Relaxed structures from a DFT study of Ge on Cu's site at the 1/2⟨110⟩ edge dislocation in Cu (Fm-3m)

They can include metastable forms and reference structures, such as a clean host or a free molecule. Learned potentials proposed many of the starting structures, and made any amorphous part.

The defect in the dipole's cell (Cu743Ge), relaxed in PBEsol with the first 508 atoms held:
744
Lattice="39.2928 0 0 0.0652 24.6673 2.1821 0 0 8.7284" pbc="T T T"
Cu 5.089 1.185 0.643
Cu 7.713 1.241 0.63
Cu 12.999 1.242 0.629
Cu 15.63 1.194 0.639
Cu 10.354 1.254 0.627
Cu 18.799 7.198 0.646
Cu 23.487 0.863 0.704
Cu 20.872 0.974 0.684
Cu 2.47 1.083 0.664
Cu 18.251 1.096 0.66
Cu 4.413 7.314 0.707
Cu 16.393 7.328 0.745
Cu 6.801 7.376 0.841
Cu 14.007 7.36 0.882
Cu 9.194 7.347 0.952
Cu 11.606 7.337 0.968
Cu 11.69 3.262 1.247
Cu 1.09 3.043 1.344
Cu 19.637 3.057 1.338
Cu 3.714 3.163 1.313
Cu 6.355 3.248 1.277
Cu 14.358 3.248 1.267
Cu 17.007 3.177 1.303
Cu 9.016 3.266 1.251
Cu 25.071 9.005 1.345
Cu 27.552 8.967 1.328
Cu 30.038 8.955 1.322
Cu 32.524 8.962 1.328
Cu 35.009 8.998 1.342
Cu 22.25 2.94 1.364
Cu 24.846 2.852 1.379
Cu 22.6 9.085 1.366
Cu 37.483 9.075 1.36
Cu 0.648 9.191 1.385
Cu 20.147 9.207 1.397
Cu 3.089 9.328 1.43
Cu 17.708 9.346 1.448
Cu 22.742 15.31 1.433
Cu 5.526 9.432 1.498
Cu 15.269 9.433 1.52
Cu 20.303 15.45 1.482
Cu 2.964 15.559 1.514
Cu 5.437 15.64 1.531
Cu 15.375 15.643 1.532
Cu 17.848 15.568 1.511
Cu 7.921 15.679 1.546
Cu 12.893 15.679 1.548
Cu 10.399 9.442 1.607
Cu 12.832 9.444 1.587
Cu 7.966 9.455 1.571
Cu 10.407 15.689 1.554
Cu 10.356 5.27 1.825
Cu 13.034 5.269 1.841
Cu 4.961 5.233 1.935
Cu 15.742 5.24 1.909
Cu 7.671 5.276 1.856
Cu 21.044 5.02 2.031
Cu 38.989 5.01 2.039
Cu 2.3 5.124 2.001
Cu 18.425 5.138 1.986
Cu 28.745 4.833 2.072
Cu 31.298 4.831 2.073
Cu 23.625 4.925 2.056
Cu 26.189 4.862 2.068
Cu 33.853 4.858 2.071
Cu 36.414 4.918 2.061
Cu 23.883 11.112 2.106
Cu 26.346 11.054 2.075
Cu 21.429 11.22 2.137
Cu 38.665 11.208 2.132
Cu 1.818 11.341 2.164
Cu 18.982 11.357 2.171
Cu 4.266 11.46 2.203
Cu 6.72 11.522 2.248
Cu 16.533 11.468 2.212
Cu 21.652 17.459 2.234
Cu 22.181 23.559 2.213
Cu 19.561 23.681 2.189
Cu 3.9 23.779 2.171
Cu 16.947 23.789 2.17
Cu 6.506 23.856 2.16
Cu 9.114 23.892 2.158
Cu 11.727 23.894 2.159
Cu 14.338 23.862 2.16
Cu 9.175 11.532 2.286
Cu 11.625 11.528 2.291
Cu 14.078 11.518 2.26
Cu 19.193 17.585 2.266
Cu 4.123 17.67 2.273
Cu 6.636 17.729 2.274
Cu 14.188 17.732 2.275
Cu 16.699 17.677 2.273
Cu 9.154 17.755 2.276
Cu 11.671 17.755 2.277
Cu 3.779 1.138 2.835
Cu 6.399 1.22 2.817
Cu 14.316 1.224 2.814
Cu 16.941 1.15 2.831
Cu 9.031 1.251 2.81
Cu 11.678 1.251 2.809
Cu 24.998 6.94 2.784
Cu 27.512 6.899 2.781
Cu 30.03 6.886 2.78
Cu 32.547 6.896 2.782
Cu 35.064 6.934 2.784
Cu 22.495 7.017 2.787
Cu 37.572 7.008 2.784
Cu 0.765 7.115 2.794
Cu 20.02 7.13 2.805
Cu 3.209 7.248 2.841
Cu 22.18 0.915 2.877
Cu 19.562 1.036 2.854
Cu 17.591 7.269 2.869
Cu 22.69 13.235 2.871
Cu 20.244 13.369 2.907
Cu 3.01 13.484 2.937
Cu 17.794 13.494 2.938
Cu 5.608 7.36 2.953
Cu 15.2 7.36 2.996
Cu 5.47 13.57 2.965
Cu 7.936 13.607 2.993
Cu 10.403 13.612 3.007
Cu 12.869 13.604 2.997
Cu 15.334 13.572 2.97
Cu 20.692 19.578 3.042
Cu 18.099 19.684 3.009
Cu 5.306 19.753 2.991
Cu 7.864 19.8 2.985
Cu 10.417 19.815 2.985
Cu 12.971 19.803 2.987
Cu 15.529 19.76 2.993
Cu 12.81 7.347 3.118
Cu 7.995 7.365 3.088
Cu 10.399 7.336 3.155
Cu 7.683 3.263 3.444
Cu 10.353 3.264 3.428
Cu 13.026 3.259 3.437
Cu 20.946 2.996 3.534
Cu 39.077 2.984 3.539
Cu 2.4 3.104 3.512
Cu 18.324 3.12 3.504
Cu 5.032 3.214 3.477
Cu 15.685 3.222 3.467
Cu 23.833 9.04 3.537
Cu 26.311 8.982 3.518
Cu 28.795 8.958 3.506
Cu 31.281 8.956 3.506
Cu 33.767 8.975 3.517
Cu 36.248 9.031 3.533
Cu 26.14 2.821 3.565
Cu 23.549 2.892 3.555
Cu 21.371 9.142 3.562
Cu 38.715 9.129 3.553
Cu 1.87 9.259 3.587
Cu 18.926 9.278 3.602
Cu 4.307 9.389 3.643
Cu 21.523 15.38 3.643
Cu 14.05 9.445 3.74
Cu 16.489 9.4 3.664
Cu 6.747 9.452 3.719
Cu 19.077 15.513 3.68
Cu 4.199 15.605 3.705
Cu 16.613 15.611 3.704
Cu 6.678 15.664 3.721
Cu 9.164 15.687 3.733
Cu 11.65 15.686 3.735
Cu 14.135 15.665 3.723
Cu 22.108 21.536 3.732
Cu 19.487 21.659 3.703
Cu 3.956 21.751 3.683
Cu 6.545 21.821 3.673
Cu 14.296 21.827 3.674
Cu 16.885 21.76 3.683
Cu 9.128 21.856 3.671
Cu 11.711 21.858 3.672
Cu 9.183 9.448 3.778
Cu 11.615 9.441 3.786
Cu 9.018 5.274 4.016
Cu 11.693 5.269 4.009
Cu 17.093 5.196 4.133
Cu 6.315 5.265 4.074
Cu 14.385 5.262 4.051
Cu 24.909 4.889 4.246
Cu 35.132 4.884 4.25
Cu 22.338 4.968 4.228
Cu 37.699 4.961 4.234
Cu 0.993 5.065 4.204
Cu 19.741 5.077 4.194
Cu 3.622 5.183 4.154
Cu 27.468 4.844 4.253
Cu 30.021 4.828 4.255
Cu 32.575 4.841 4.255
Cu 25.114 11.077 4.273
Cu 22.654 11.16 4.304
Cu 0.595 11.273 4.329
Cu 20.205 11.288 4.336
Cu 5.203 23.822 4.347
Cu 15.642 23.831 4.346
Cu 7.809 23.879 4.34
Cu 10.42 23.897 4.341
Cu 13.033 23.882 4.341
Cu 3.041 11.406 4.365
Cu 17.758 11.419 4.373
Cu 5.492 11.499 4.407
Cu 15.305 11.501 4.418
Cu 22.862 17.388 4.38
Cu 20.428 17.526 4.438
Cu 23.492 23.503 4.407
Cu 20.87 23.62 4.383
Cu 2.595 23.727 4.363
Cu 18.253 23.739 4.361
Cu 7.948 11.531 4.452
Cu 10.4 11.53 4.475
Cu 12.851 11.526 4.461
Cu 17.949 17.636 4.453
Cu 5.379 17.704 4.455
Cu 7.895 17.745 4.457
Cu 12.93 17.747 4.459
Cu 15.445 17.709 4.456
Cu 10.413 17.758 4.459
Cu 20.872 0.974 5.048
Cu 2.47 1.083 5.029
Cu 18.251 1.096 5.024
Cu 5.089 1.185 5.007
Cu 7.713 1.241 4.994
Cu 12.999 1.242 4.993
Cu 15.63 1.194 5.003
Cu 10.354 1.254 4.991
Cu 26.254 6.915 4.964
Cu 28.771 6.889 4.962
Cu 31.288 6.888 4.963
Cu 33.806 6.911 4.966
Cu 23.744 6.974 4.967
Cu 36.32 6.966 4.966
Cu 21.253 7.069 4.975
Cu 38.819 7.058 4.969
Cu 1.993 7.179 4.992
Cu 18.799 7.198 5.011
Cu 23.916 13.183 5.031
Cu 23.487 0.863 5.068
Cu 4.413 7.314 5.071
Cu 16.393 7.328 5.109
Cu 21.467 13.3 5.072
Cu 1.784 13.423 5.105
Cu 19.02 13.436 5.105
Cu 4.239 13.533 5.133
Cu 16.565 13.54 5.136
Cu 6.801 7.376 5.206
Cu 14.007 7.36 5.246
Cu 6.703 13.594 5.162
Cu 9.17 13.612 5.185
Cu 11.636 13.61 5.187
Cu 14.101 13.593 5.167
Cu 22.005 19.517 5.248
Cu 19.391 19.634 5.205
Cu 4.023 19.717 5.18
Cu 16.812 19.727 5.182
Cu 6.586 19.781 5.169
Cu 9.141 19.811 5.166
Cu 11.694 19.812 5.167
Cu 14.249 19.785 5.171
Cu 9.194 7.347 5.316
Cu 11.606 7.337 5.332
Cu 6.355 3.248 5.641
Cu 14.358 3.248 5.632
Cu 9.016 3.266 5.615
Cu 11.69 3.262 5.612
Cu 22.25 2.94 5.728
Cu 24.846 2.852 5.743
Cu 1.09 3.043 5.708
Cu 19.637 3.057 5.702
Cu 3.714 3.163 5.677
Cu 17.007 3.177 5.668
Cu 25.071 9.005 5.709
Cu 27.552 8.967 5.693
Cu 30.038 8.955 5.686
Cu 32.524 8.962 5.692
Cu 35.009 8.998 5.707
Cu 22.6 9.085 5.73
Cu 37.483 9.075 5.724
Cu 0.648 9.191 5.75
Cu 20.147 9.207 5.761
Cu 3.089 9.328 5.794
Cu 17.708 9.346 5.812
Cu 22.742 15.31 5.798
Cu 20.303 15.45 5.846
Cu 5.526 9.432 5.862
Cu 15.269 9.433 5.884
Cu 7.966 9.455 5.936
Cu 2.964 15.559 5.878
Cu 5.437 15.64 5.896
Cu 15.375 15.643 5.896
Cu 17.848 15.568 5.875
Cu 7.921 15.679 5.91
Cu 10.407 15.689 5.918
Cu 12.893 15.679 5.912
Cu 20.795 21.598 5.898
Cu 18.184 21.713 5.874
Cu 5.251 21.791 5.859
Cu 7.837 21.843 5.854
Cu 13.003 21.847 5.855
Cu 15.589 21.798 5.86
Cu 10.42 21.861 5.854
Cu 10.399 9.442 5.971
Cu 12.832 9.444 5.951
Cu 7.671 5.276 6.22
Cu 10.356 5.27 6.189
Cu 13.034 5.268 6.205
Cu 18.425 5.138 6.35
Cu 4.961 5.233 6.299
Cu 15.742 5.24 6.273
Cu 28.745 4.833 6.436
Cu 31.298 4.831 6.437
Cu 23.625 4.925 6.421
Cu 26.189 4.862 6.432
Cu 33.853 4.858 6.435
Cu 36.414 4.918 6.425
Cu 21.044 5.02 6.395
Cu 38.989 5.01 6.403
Cu 2.3 5.124 6.365
Cu 26.346 11.054 6.439
Cu 23.883 11.112 6.471
Cu 21.429 11.22 6.501
Cu 38.665 11.208 6.496
Cu 1.818 11.341 6.528
Cu 18.982 11.357 6.535
Cu 3.9 23.779 6.536
Cu 16.947 23.789 6.534
Cu 6.506 23.856 6.524
Cu 9.114 23.892 6.523
Cu 11.727 23.894 6.523
Cu 14.338 23.862 6.525
Cu 4.266 11.46 6.567
Cu 6.72 11.522 6.612
Cu 9.175 11.532 6.65
Cu 14.078 11.518 6.624
Cu 16.533 11.468 6.577
Cu 21.652 17.459 6.599
Cu 19.193 17.585 6.631
Cu 4.123 17.67 6.637
Cu 6.636 17.729 6.638
Cu 14.188 17.732 6.639
Cu 16.699 17.677 6.637
Cu 9.154 17.755 6.641
Cu 11.671 17.755 6.642
Cu 22.181 23.559 6.577
Cu 19.561 23.681 6.553
Cu 11.625 11.528 6.655
Cu 24.998 6.94 7.148
Cu 27.512 6.899 7.145
Cu 30.03 6.886 7.144
Cu 32.547 6.896 7.146
Cu 35.064 6.934 7.148
Cu 37.572 7.008 7.148
Cu 22.18 0.915 7.241
Cu 19.562 1.036 7.218
Cu 3.779 1.138 7.199
Cu 6.399 1.22 7.181
Cu 14.316 1.224 7.178
Cu 16.941 1.15 7.195
Cu 9.031 1.251 7.173
Cu 11.678 1.251 7.173
Cu 22.495 7.017 7.151
Cu 0.765 7.115 7.157
Cu 20.02 7.13 7.168
Cu 3.209 7.248 7.204
Cu 17.591 7.269 7.233
Cu 22.69 13.235 7.235
Cu 5.608 7.36 7.316
Cu 20.244 13.369 7.271
Cu 3.01 13.484 7.302
Cu 17.794 13.494 7.303
Cu 5.47 13.57 7.33
Cu 15.334 13.572 7.334
Cu 7.864 19.8 7.349
Cu 10.417 19.815 7.349
Cu 15.2 7.36 7.36
Cu 7.936 13.607 7.357
Cu 10.403 13.612 7.371
Cu 12.869 13.604 7.362
Cu 20.692 19.578 7.406
Cu 18.099 19.684 7.374
Cu 5.306 19.753 7.355
Cu 12.971 19.803 7.351
Cu 15.529 19.76 7.357
Cu 10.399 7.336 7.519
Cu 12.809 7.347 7.482
Cu 7.995 7.365 7.452
Cu 5.032 3.214 7.841
Cu 15.685 3.222 7.83
Cu 7.683 3.263 7.808
Cu 10.353 3.264 7.792
Cu 13.026 3.259 7.801
Cu 26.14 2.821 7.929
Cu 23.549 2.892 7.919
Cu 20.946 2.996 7.898
Cu 39.077 2.984 7.902
Cu 2.4 3.104 7.875
Cu 18.324 3.12 7.868
Cu 23.833 9.04 7.901
Cu 26.311 8.982 7.882
Cu 28.795 8.958 7.869
Cu 31.281 8.956 7.869
Cu 33.767 8.975 7.881
Cu 36.248 9.031 7.896
Cu 21.371 9.142 7.926
Cu 38.715 9.129 7.917
Cu 1.87 9.259 7.951
Cu 18.926 9.278 7.965
Cu 4.307 9.389 8.007
Cu 16.489 9.4 8.028
Cu 21.523 15.379 8.007
Cu 19.077 15.513 8.045
Cu 3.956 21.751 8.048
Cu 6.545 21.821 8.037
Cu 14.296 21.827 8.038
Cu 16.885 21.76 8.048
Cu 9.128 21.856 8.036
Cu 11.711 21.858 8.036
Cu 9.183 9.448 8.142
Cu 14.05 9.445 8.104
Cu 6.747 9.452 8.083
Cu 4.199 15.605 8.07
Cu 16.613 15.611 8.069
Cu 6.678 15.664 8.086
Cu 9.164 15.687 8.098
Cu 11.65 15.686 8.099
Cu 14.135 15.665 8.088
Cu 22.108 21.536 8.097
Cu 19.487 21.659 8.067
Cu 11.615 9.441 8.15
Cu 6.315 5.265 8.438
Cu 9.018 5.274 8.38
Cu 11.693 5.269 8.373
Cu 14.385 5.262 8.414
Cu 3.622 5.183 8.518
Cu 17.093 5.196 8.497
Cu 27.468 4.844 8.616
Cu 30.021 4.828 8.618
Cu 32.575 4.841 8.619
Cu 24.909 4.889 8.609
Cu 35.132 4.884 8.613
Cu 22.338 4.968 8.592
Cu 37.699 4.961 8.597
Cu 0.993 5.065 8.568
Cu 19.741 5.077 8.558
Cu 25.114 11.077 8.637
Cu 22.654 11.16 8.668
Cu 0.595 11.273 8.693
Cu 20.205 11.288 8.699
Cu 3.041 11.406 8.729
Cu 17.758 11.419 8.737
Cu 22.862 17.388 8.744
Cu 20.87 23.62 8.748
Cu 2.595 23.727 8.727
Cu 18.253 23.739 8.725
Cu 5.203 23.822 8.711
Cu 15.642 23.831 8.711
Cu 7.809 23.879 8.705
Cu 10.42 23.897 8.706
Cu 13.033 23.882 8.706
Cu 5.492 11.499 8.771
Cu 7.948 11.531 8.816
Cu 10.4 11.53 8.839
Cu 12.851 11.526 8.825
Cu 15.305 11.501 8.782
Cu 20.428 17.526 8.803
Cu 17.949 17.636 8.818
Cu 5.379 17.704 8.82
Cu 7.895 17.745 8.822
Cu 12.93 17.747 8.823
Cu 15.445 17.709 8.821
Cu 10.413 17.758 8.824
Cu 23.492 23.503 8.771
Cu 26.254 6.915 9.328
Cu 28.771 6.889 9.326
Cu 31.288 6.888 9.327
Cu 33.806 6.911 9.329
Cu 23.744 6.974 9.331
Cu 36.32 6.966 9.33
Cu 21.253 7.069 9.338
Cu 38.819 7.058 9.332
Cu 1.993 7.179 9.356
Cu 23.916 13.183 9.396
Cu 21.467 13.3 9.436
Cu 1.784 13.423 9.47
Cu 19.02 13.436 9.47
Cu 4.239 13.533 9.498
Cu 16.565 13.54 9.501
Cu 6.703 13.594 9.527
Cu 9.17 13.612 9.549
Cu 14.101 13.593 9.532
Cu 4.023 19.717 9.545
Cu 16.812 19.727 9.546
Cu 6.586 19.781 9.534
Cu 9.141 19.811 9.531
Cu 11.694 19.812 9.532
Cu 14.249 19.785 9.536
Cu 11.636 13.61 9.552
Cu 22.005 19.517 9.613
Cu 19.391 19.634 9.57
Cu 18.184 21.713 10.239
Cu 5.251 21.791 10.224
Cu 7.837 21.843 10.218
Cu 13.003 21.847 10.22
Cu 15.589 21.798 10.224
Cu 10.42 21.861 10.219
Cu 20.795 21.598 10.263
Cu 26.093 0.79 0.715
Cu 28.706 0.753 0.715
Cu 31.32 0.75 0.712
Cu 33.926 0.783 0.711
Cu 36.533 0.857 0.703
Cu 39.146 0.964 0.687
Cu 27.433 2.801 1.384
Cu 30.017 2.783 1.384
Cu 32.599 2.798 1.385
Cu 35.183 2.847 1.38
Cu 37.775 2.932 1.366
Cu 25.179 15.215 1.362
Cu 34.923 15.201 1.37
Cu 37.363 15.301 1.437
Cu 0.509 15.44 1.485
Cu 28.839 17.299 1.916
Cu 31.244 17.281 1.924
Cu 26.445 17.279 2.008
Cu 33.659 17.26 2.018
Cu 28.812 11.034 2.053
Cu 31.278 11.03 2.053
Cu 33.744 11.044 2.075
Cu 36.209 11.101 2.103
Cu 24.061 17.325 2.144
Cu 36.049 17.311 2.159
Cu 38.461 17.452 2.241
Cu 27.425 23.41 2.247
Cu 30.071 23.394 2.244
Cu 32.718 23.397 2.235
Cu 24.8 23.459 2.236
Cu 35.345 23.454 2.229
Cu 37.966 23.553 2.212
Cu 1.29 23.671 2.191
Cu 1.629 17.575 2.269
Cu 25.142 13.148 2.825
Cu 27.597 13.117 2.781
Cu 30.049 13.112 2.763
Cu 32.5 13.111 2.783
Cu 34.955 13.137 2.827
Cu 30.013 0.749 2.895
Cu 24.79 0.821 2.893
Cu 27.399 0.767 2.898
Cu 32.624 0.761 2.895
Cu 35.23 0.815 2.89
Cu 37.838 0.908 2.878
Cu 1.161 1.024 2.858
Cu 37.408 13.225 2.87
Cu 0.561 13.357 2.906
Cu 0.153 19.568 3.036
Cu 2.74 19.674 3.007
Cu 23.331 19.458 3.097
Cu 36.816 19.451 3.087
Cu 26.03 19.383 3.179
Cu 28.719 19.374 3.23
Cu 34.123 19.377 3.185
Cu 31.376 19.37 3.252
Cu 26.399 15.199 3.506
Cu 28.834 15.198 3.455
Cu 31.266 15.195 3.459
Cu 33.702 15.189 3.513
Cu 28.725 2.788 3.566
Cu 31.308 2.785 3.567
Cu 33.89 2.817 3.566
Cu 36.478 2.885 3.556
Cu 36.143 15.241 3.589
Cu 23.959 15.253 3.582
Cu 38.579 15.372 3.646
Cu 1.734 15.503 3.683
Cu 38.041 21.53 3.728
Cu 1.359 21.649 3.703
Cu 24.741 21.43 3.769
Cu 27.39 21.389 3.799
Cu 30.057 21.387 3.809
Cu 32.742 21.387 3.802
Cu 35.408 21.428 3.761
Cu 27.64 17.29 4.133
Cu 30.048 17.305 4.086
Cu 32.459 17.281 4.142
Cu 27.579 11.04 4.244
Cu 30.045 11.031 4.232
Cu 32.511 11.035 4.244
Cu 34.977 11.067 4.271
Cu 37.438 11.148 4.299
Cu 25.254 17.287 4.26
Cu 34.85 17.274 4.271
Cu 37.247 17.382 4.391
Cu 0.393 17.517 4.441
Cu 26.111 23.428 4.425
Cu 28.745 23.399 4.428
Cu 31.395 23.394 4.421
Cu 34.034 23.422 4.414
Cu 36.657 23.499 4.403
Cu 39.274 23.611 4.384
Cu 2.874 17.626 4.454
Cu 28.823 13.113 4.95
Cu 26.37 13.127 4.983
Cu 31.274 13.11 4.951
Cu 33.728 13.118 4.986
Cu 36.183 13.171 5.032
Cu 31.32 0.749 5.078
Cu 26.095 0.788 5.079
Cu 28.707 0.753 5.078
Cu 33.926 0.782 5.077
Cu 36.532 0.856 5.067
Cu 39.145 0.964 5.051
Cu 38.631 13.29 5.071
Cu 38.141 19.509 5.238
Cu 1.451 19.624 5.201
Cu 24.674 19.411 5.319
Cu 35.479 19.404 5.303
Cu 27.379 19.374 5.39
Cu 30.054 19.374 5.419
Cu 32.75 19.367 5.396
Cu 30.049 15.198 5.631
Cu 27.433 2.8 5.748
Cu 30.017 2.783 5.748
Cu 32.599 2.798 5.748
Cu 35.183 2.847 5.744
Cu 37.775 2.931 5.731
Cu 25.18 15.215 5.726
Cu 27.618 15.196 5.657
Cu 32.483 15.185 5.662
Cu 34.924 15.202 5.733
Cu 37.361 15.304 5.802
Cu 0.509 15.44 5.849
Cu 23.422 21.478 5.932
Cu 36.728 21.473 5.921
Cu 0.055 21.59 5.897
Cu 2.66 21.704 5.874
Cu 26.064 21.4 5.968
Cu 28.724 21.384 5.984
Cu 31.402 21.378 5.978
Cu 34.082 21.39 5.951
Cu 28.844 17.302 6.275
Cu 31.257 17.296 6.277
Cu 28.812 11.033 6.417
Cu 31.277 11.031 6.417
Cu 33.744 11.046 6.439
Cu 26.448 17.28 6.373
Cu 33.654 17.259 6.376
Cu 36.209 11.101 6.468
Cu 24.062 17.326 6.508
Cu 36.042 17.32 6.518
Cu 38.46 17.451 6.605
Cu 1.628 17.575 6.632
Cu 27.428 23.407 6.61
Cu 30.072 23.392 6.605
Cu 32.717 23.399 6.599
Cu 24.801 23.459 6.6
Cu 35.345 23.453 6.59
Cu 37.964 23.552 6.576
Cu 1.289 23.671 6.555
Cu 27.597 13.116 7.145
Cu 30.049 13.113 7.127
Cu 32.5 13.11 7.148
Cu 37.838 0.907 7.242
Cu 1.161 1.023 7.222
Cu 25.142 13.148 7.189
Cu 34.956 13.136 7.191
Cu 37.409 13.223 7.233
Cu 30.014 0.748 7.259
Cu 24.79 0.821 7.257
Cu 27.399 0.767 7.262
Cu 32.623 0.763 7.259
Cu 35.229 0.816 7.255
Cu 0.561 13.358 7.271
Cu 36.824 19.451 7.444
Cu 0.154 19.567 7.398
Cu 2.74 19.674 7.371
Cu 26.028 19.384 7.54
Cu 34.148 19.367 7.511
Cu 23.33 19.458 7.461
Cu 28.714 19.374 7.587
Cu 31.38 19.372 7.577
Cu 28.832 15.196 7.818
Cu 31.267 15.198 7.822
Cu 28.725 2.787 7.931
Cu 31.308 2.787 7.931
Cu 33.89 2.818 7.93
Cu 36.477 2.885 7.921
Cu 26.399 15.198 7.87
Cu 33.702 15.185 7.877
Cu 36.148 15.235 7.95
Cu 23.96 15.253 7.946
Cu 38.581 15.372 8.01
Cu 1.734 15.503 8.048
Cu 24.74 21.43 8.133
Cu 32.75 21.385 8.13
Cu 35.418 21.427 8.114
Cu 38.041 21.531 8.091
Cu 1.36 21.649 8.066
Cu 27.391 21.388 8.162
Cu 30.052 21.386 8.162
Cu 30.045 17.299 8.444
Cu 27.642 17.291 8.497
Cu 32.463 17.283 8.497
Cu 27.579 11.04 8.608
Cu 30.045 11.03 8.596
Cu 32.511 11.034 8.608
Cu 34.977 11.066 8.635
Cu 25.255 17.287 8.623
Cu 34.864 17.251 8.629
Cu 37.438 11.149 8.663
Cu 39.274 23.611 8.748
Cu 37.249 17.385 8.754
Cu 0.393 17.517 8.806
Cu 2.873 17.626 8.818
Cu 26.112 23.427 8.789
Cu 28.747 23.399 8.792
Cu 31.398 23.389 8.787
Cu 34.033 23.419 8.781
Cu 36.655 23.499 8.767
Cu 26.37 13.127 9.347
Cu 28.823 13.113 9.314
Cu 31.274 13.109 9.315
Cu 33.728 13.115 9.351
Cu 36.183 13.172 9.396
Cu 38.632 13.288 9.434
Cu 38.146 19.51 9.603
Cu 1.451 19.624 9.566
Cu 24.674 19.411 9.683
Cu 35.522 19.394 9.658
Cu 27.374 19.375 9.755
Cu 30.015 19.371 9.778
Ge 32.741 19.377 9.757
Cu 27.616 15.195 10.02
Cu 30.049 15.197 9.994
Cu 32.483 15.185 10.024
Cu 2.66 21.704 10.239
Cu 26.063 21.401 10.331
Cu 34.1 21.395 10.32
Cu 23.422 21.478 10.297
Cu 36.729 21.475 10.291
Cu 0.056 21.592 10.261
Cu 28.719 21.389 10.354
Cu 31.382 21.383 10.351
